Relaxed structures: R-3m Ba3As2O8(0001) on P63/mmc MoSe2(0001)

1 cell of Ba3As2O8(0001) on 3 of MoSe2(0001), with [11-20] along [1-100]; the film is strained by −0.3% and −0.3% in the plane and +0.5% along its normal. The learned potential PET-MAD placed the film on the substrate, for up to three pairs of terminations. DFT then relaxed up to 6 Å on each side of the interface, with the rest of the substrate held and the rest of the film rigid, and the same atoms of each slab alone.

The interface (6 As, 9 Ba, 12 Mo, 24 O and 24 Se atoms), relaxed in r2SCAN+rVV10:
75
Lattice="0 5.733 0 -4.9649 -2.8665 0 0 0 60.48" pbc="T T F"
Se -4.96 0.955 7.543
Se -1.65 0.955 7.543
Se -3.305 3.822 7.543
Mo -4.962 -0.956 9.197
Mo -3.307 1.91 9.197
Mo -1.652 4.777 9.197
Se -4.963 0.954 10.846
Se -1.653 0.954 10.846
Se -3.308 3.821 10.846
Se -1.655 -0.956 14.131
Se -3.31 1.911 14.131
Se 0 1.911 14.131
Mo -3.31 -1.911 15.79
Mo -1.655 0.955 15.79
Mo 0 3.822 15.79
Se -1.655 -0.956 17.45
Se -3.31 1.911 17.45
Se 0 1.911 17.45
Se -3.31 -1.911 20.694
Se -1.655 0.955 20.694
Se 0 3.822 20.694
Mo -1.655 -0.956 22.353
Mo -3.31 1.911 22.353
Mo 0 1.911 22.353
Se -3.31 -1.911 24.012
Se -1.655 0.955 24.012
Se 0 3.822 24.012
Se -1.658 -0.947 27.254
Se -3.313 1.92 27.254
Se -0.003 1.92 27.254
Mo -3.313 -1.902 28.91
Mo -1.659 0.964 28.908
Mo -0.004 3.832 28.911
Se -1.659 -0.954 30.566
Se -4.961 -0.943 30.565
Se -3.32 1.924 30.565
Ba -1.651 0.983 33.621
O -4.102 -0.35 34.028
O -4.236 2.394 34.027
O -1.58 3.773 34.027
As -4.961 0.983 34.62
Ba -3.305 -1.883 36.138
O -1.651 0.984 36.089
O -4.961 0.984 36.314
As -1.651 0.984 37.779
O -2.439 -0.406 38.336
O -0.052 0.995 38.336
O -2.459 2.362 38.336
Ba -4.961 0.984 38.892
Ba -3.305 -1.885 40.552
O -0.781 -0.362 41.123
O -3.247 0.903 41.122
O -0.919 2.406 41.123
As -1.65 0.982 41.707
O -3.304 -1.883 43.144
Ba -4.959 0.983 43.272
O -1.65 0.98 43.401
As -3.305 -1.884 44.838
O -4.175 -0.541 45.422
O -4.033 2.424 45.422
O -1.706 3.929 45.421
Ba -1.651 0.984 45.994
Ba -4.96 0.981 47.654
O -4.902 -1.963 48.224
O -2.574 -0.46 48.225
O -2.436 2.505 48.225
As -3.304 -1.885 48.785
O 0 3.839 50.21
Ba -1.647 0.987 50.414
O -3.306 -1.89 50.477
As -4.96 0.98 51.906
O -3.376 1.048 52.499
O -0.726 2.443 52.511
O -0.843 5.186 52.499
Ba -3.305 -1.885 52.943

The strained slab of R-3m Ba3As2O8(0001) alone (6 As, 9 Ba and 24 O atoms), relaxed in r2SCAN+rVV10:
39
Lattice="0 5.733 0 -4.9649 -2.8665 0 0 0 33.6" pbc="T T F"
Ba -1.649 0.987 7.143
O -4.145 -0.373 7.557
O -4.188 2.369 7.553
O -1.577 3.828 7.555
As -4.959 0.987 8.152
O -1.649 0.989 9.601
Ba -3.304 -1.882 9.664
O -4.959 0.991 9.846
As -1.649 0.987 11.293
O -2.438 -0.403 11.85
O -0.052 0.998 11.851
O -2.457 2.364 11.852
Ba -4.96 0.987 12.416
Ba -3.304 -1.882 14.077
O -0.78 -0.359 14.647
O -3.246 0.906 14.646
O -0.918 2.409 14.648
As -1.649 0.984 15.232
O -3.304 -1.881 16.668
Ba -4.958 0.986 16.797
O -1.65 0.983 16.926
As -3.304 -1.881 18.363
O -4.174 -0.538 18.947
O -4.032 2.427 18.947
O -1.705 3.931 18.946
Ba -1.65 0.987 19.518
Ba -4.959 0.984 21.179
O -4.901 -1.961 21.748
O -2.574 -0.458 21.75
O -2.435 2.507 21.749
As -3.303 -1.882 22.31
O 0 3.841 23.735
Ba -1.646 0.99 23.939
O -3.305 -1.888 24.002
As -4.96 0.982 25.431
O -3.375 1.05 26.024
O -0.725 2.446 26.035
O -0.842 5.189 26.023
Ba -3.305 -1.883 26.468
